Relaxed point defects in Mg2ZnS3 (Cc)

Each is one defect in a periodic cell, named by the atoms that it adds and removes. Nearby atoms may have rearranged, and its site needn't be the most stable one. Unless it was free, the lattice is the bulk crystal's, which may come from another functional.

Ag in place of one Zn atom (AgMg16S24Zn7, charge -1), relaxed in r2SCAN:
48
Lattice="-5.6666 5.9173 6.4257 -5.6666 -5.9173 6.4257 7.9747 5.9173 6.4317" pbc="T T T"
Mg -1.147 -0.985 3.223
S -2.326 0.991 4.016
S 1.177 2.884 4
Ag -5.654 -0.968 6.419
Mg -5.669 2.908 6.433
Mg 1.165 2.937 6.428
Zn -2.271 4.949 6.418
Mg -2.242 0.976 6.451
Zn 4.591 4.959 6.452
S -3.354 3.026 7.206
S 3.462 3.035 7.182
S -0.055 4.916 7.168
S 6.803 4.909 7.217
S -3.262 -1.001 7.293
S 0.074 0.932 7.291
Mg -6.807 -2.942 9.642
Mg -3.393 2.981 9.637
Mg 3.445 3 9.624
Mg 0.032 4.928 9.606
Zn 3.441 6.875 9.615
Mg -3.364 -0.993 9.663
Zn -6.811 1.01 9.654
Zn 0.04 0.968 9.654
Zn -3.381 6.877 9.653
S 2.319 5.001 10.311
S -4.573 0.994 10.421
S 2.265 0.992 10.41
S -1.082 2.895 10.398
S -1.158 6.911 10.405
S 2.348 8.813 10.42
S -7.908 -0.911 10.494
S -1.057 -0.921 10.519
S -7.91 2.915 10.47
S -4.504 4.991 10.505
Mg -4.509 0.973 12.848
Mg -1.086 2.916 12.842
Mg 2.298 0.984 12.861
Mg -7.898 2.933 12.9
Zn -4.498 4.951 12.873
Mg -1.096 6.918 12.852
S -5.571 3.012 13.642
S -2.278 4.918 13.615
S -9.036 0.911 13.719
S -2.22 0.924 13.675
S 1.13 2.879 13.698
S 1.11 6.969 13.786
Mg -5.623 2.988 16.075
Mg -2.221 4.925 16.054

Ag in place of one Zn atom (AgMg16S24Zn7, charge +1, atomic moments summing to 1.4 μB), relaxed in r2SCAN:
48
Lattice="-5.6666 5.9173 6.4257 -5.6666 -5.9173 6.4257 7.9747 5.9173 6.4317" pbc="T T T"
Mg -1.121 -0.997 3.22
Mg -1.12 2.962 3.244
S -2.327 0.976 3.996
S 1.178 2.859 4.006
Mg -5.634 -5.02 6.4
Mg -2.253 1.017 6.426
Mg 1.146 2.899 6.439
Mg -5.621 3.007 6.397
Zn -2.23 4.948 6.426
Zn 4.57 4.953 6.452
S -3.336 3.041 7.206
S 3.451 3.045 7.217
S -0.014 4.916 7.181
S 6.773 4.91 7.22
S -3.364 -1.019 7.256
S 0.04 0.888 7.298
Mg -3.377 2.997 9.64
Mg 3.442 2.962 9.648
Mg -0.039 4.937 9.613
Zn -3.379 6.865 9.649
Zn 3.453 6.942 9.637
Mg -3.406 -1.009 9.725
Zn -6.782 0.974 9.681
Zn 0.027 0.96 9.654
S -4.568 1.007 10.415
S 2.249 0.985 10.404
S -7.902 2.89 10.425
S -1.068 2.885 10.411
S 2.315 5.035 10.401
S -1.158 6.935 10.404
S 2.341 8.835 10.404
S -7.89 -0.922 10.482
S -1.093 -0.911 10.516
S -4.493 4.993 10.504
Mg -1.095 2.922 12.836
Mg -1.121 6.939 12.832
Mg -4.521 1.004 12.856
Mg -7.899 2.863 12.855
Zn -4.478 4.948 12.858
Ag 2.257 4.954 12.898
S -5.602 3.046 13.637
S -2.25 4.928 13.61
S -9.025 0.89 13.716
S -2.217 0.921 13.711
S 1.212 2.864 13.657
S 1.186 6.998 13.738
Mg -2.215 4.94 16.042
Mg -5.638 3.01 16.069

Ag in place of one Zn atom (AgMg16S24Zn7, charge +3), relaxed in r2SCAN:
48
Lattice="-5.6666 5.9173 6.4257 -5.6666 -5.9173 6.4257 7.9747 5.9173 6.4317" pbc="T T T"
Mg -1.085 -0.999 3.24
Mg -1.222 2.951 3.399
S 1.138 2.989 3.957
S -2.344 0.924 4.053
Mg -5.475 2.938 6.253
Mg -2.157 1.123 6.449
Mg 1.091 3.048 6.438
Zn 4.637 4.935 6.444
Zn -2.326 5.04 6.486
Ag -5.166 -1.868 7.237
S -3.329 3.078 7.245
S -0.09 5.037 7.158
S 0.107 0.993 7.31
S 3.398 3.116 7.268
S -3.076 -0.904 7.401
Zn 3.561 7.058 9.511
Mg -0.155 4.984 9.567
Zn -3.443 6.965 9.623
Zn 0.022 1.031 9.655
Mg 3.423 2.92 9.683
Mg -3.412 3.083 9.673
Mg -3.294 -0.904 9.834
Zn -6.828 0.992 10.299
S -1.199 7.026 10.34
S 2.35 8.839 10.329
S -4.59 1.065 10.415
S -1.099 2.939 10.391
S 2.26 5.19 10.361
S -7.987 -0.909 10.542
S 2.204 1.04 10.495
S -7.946 2.942 10.485
S -4.484 5.089 10.522
S -1.006 -0.867 10.551
S 1.771 5.687 12.283
Mg -1.61 6.988 12.659
Mg -1.187 2.979 12.784
Mg 2.223 0.765 12.893
Mg -4.454 1.045 12.877
Mg -7.806 2.947 12.913
Zn -4.508 5.019 12.868
S -5.525 3.079 13.616
S -2.278 4.961 13.643
S -2.158 0.905 13.658
S -9.123 1.036 13.709
S 1.135 10.576 13.674
S 0.968 2.654 13.842
Mg -5.632 3.08 16.027
Mg -2.29 5.024 16.06

Ag in place of one Zn atom (AgMg16S24Zn7, atomic moments summing to 0.7 μB), relaxed in r2SCAN:
48
Lattice="-5.6666 5.9173 6.4257 -5.6666 -5.9173 6.4257 7.9747 5.9173 6.4317" pbc="T T T"
Mg -1.129 -0.984 3.202
S -2.31 0.993 3.996
S 1.176 2.891 3.987
Ag -5.654 -0.958 6.433
Mg -2.232 1.007 6.423
Mg 1.142 2.945 6.42
Zn -2.263 4.951 6.437
Zn 4.578 4.962 6.432
S -3.276 -1.03 7.186
S -3.359 3.026 7.202
S 3.428 3.076 7.214
S -0.044 4.929 7.202
S 6.782 4.912 7.2
S 0.056 0.939 7.294
Mg -3.39 -1 9.621
Zn -6.802 0.967 9.635
Mg -3.386 2.999 9.635
Mg 3.459 2.981 9.647
Mg 0.001 4.947 9.645
Zn -3.381 6.881 9.648
Zn 3.479 6.942 9.613
Mg -6.805 -2.932 9.654
Zn 0.033 0.978 9.655
S -4.571 0.992 10.385
S 2.253 1.009 10.422
S -7.885 2.892 10.417
S -1.078 2.902 10.42
S 2.357 5.053 10.388
S -1.164 6.938 10.414
S 2.343 8.826 10.412
S -7.908 -0.912 10.502
S -1.09 -0.909 10.491
S -4.5 5.003 10.5
Mg -4.518 0.978 12.825
Mg -7.862 2.874 12.849
Mg 2.308 8.852 12.849
Mg 2.297 0.978 12.867
Mg -1.12 2.932 12.861
Zn -4.516 4.968 12.862
Mg -1.168 6.948 12.853
S -5.57 3.019 13.629
S -2.3 4.934 13.623
S -9.039 0.912 13.715
S -2.233 0.916 13.689
S 1.13 2.909 13.689
S 1.083 6.961 13.727
Mg -5.63 3.005 16.061
Mg -2.228 4.945 16.06

Ag in place of one Zn atom (AgMg16S24Zn7, charge +2, atomic moments summing to 0.7 μB), relaxed in r2SCAN:
48
Lattice="-5.6666 5.9173 6.4257 -5.6666 -5.9173 6.4257 7.9747 5.9173 6.4317" pbc="T T T"
Mg -1.101 -1.019 3.212
Mg -1.184 2.924 3.348
S -2.354 0.914 4.04
S 1.139 2.946 4.036
Mg -2.133 1.062 6.446
Mg 1.172 2.979 6.481
Zn 4.652 4.9 6.474
Zn -2.315 4.975 6.48
Ag -5.28 -1.704 7.147
S -3.336 3.015 7.214
S -0.071 4.964 7.158
S 0.12 0.963 7.33
S 3.479 3.045 7.325
S -3.104 -0.918 7.407
Zn 3.54 7.117 9.502
Mg -3.417 3.051 9.642
Mg -0.195 5.028 9.562
Zn -3.473 6.954 9.623
Zn 0.009 1.025 9.673
Mg -3.326 -0.961 9.814
Mg 3.38 3.04 9.774
Zn -6.831 0.992 10.324
S -1.232 7.076 10.308
S 2.375 8.947 10.266
S -4.589 1.042 10.423
S -1.107 2.953 10.393
S 2.141 5.376 10.448
S -7.961 -0.931 10.524
S 2.204 1.082 10.496
S -7.957 2.942 10.519
S -4.497 5.054 10.504
S -1.032 -0.867 10.572
S 1.627 6.077 12.351
Mg 2.481 8.692 12.629
Mg -1.35 6.952 12.669
Mg -1.177 2.934 12.804
Mg 2.244 0.752 12.901
Mg -4.474 1.003 12.884
Zn -4.485 5.01 12.853
Mg -7.85 2.936 12.962
S -5.525 3.06 13.592
S -2.245 4.967 13.601
S 1.175 10.514 13.643
S -2.183 0.871 13.659
S -9.093 0.959 13.707
S 0.986 2.637 13.809
Mg -5.621 3.113 16.003
Mg -2.249 5.107 16.019
